Relaxed surfaces of BaB3C2N (C2)

Miller indices refer to the conventional cell with roughly a = 8.0 Å, b = 4.6 Å, c = 5.7 Å, beta = 117.8°. A slab's termination, or an adsorbate's site, needn't be the most stable one. Unless it was free, the lattice is the bulk crystal's, which may come from another functional.

A (001) slab (9 B, 3 Ba, 6 C and 3 N atoms), relaxed in r2SCAN with the first 7 atoms held:
21
Lattice="4.5944 0 0 -2.2972 3.9877 0 0 0 28.7287" pbc="T T F"
C -0.314 1.836 13.043
N 1.986 0.502 13.114
B 3.501 0.502 13.114
B -1.074 3.184 13.066
B 1.223 1.807 13.162
C 1.983 3.156 13.185
Ba 0.092 3.327 15.685
N 2.328 1.579 7.83
B 1.588 0.277 7.887
B -0.754 1.576 7.87
B 1.587 2.876 7.872
C 0.029 0.247 7.976
C 0.03 2.91 7.977
Ba 2.432 1.677 10.479
B 3.438 1.088 18.181
C 1.902 3.728 18.212
C 1.904 1.06 18.33
N -0.393 2.388 18.302
B 1.123 2.392 18.321
B -1.154 3.7 18.325
Ba -0.335 1.062 20.779
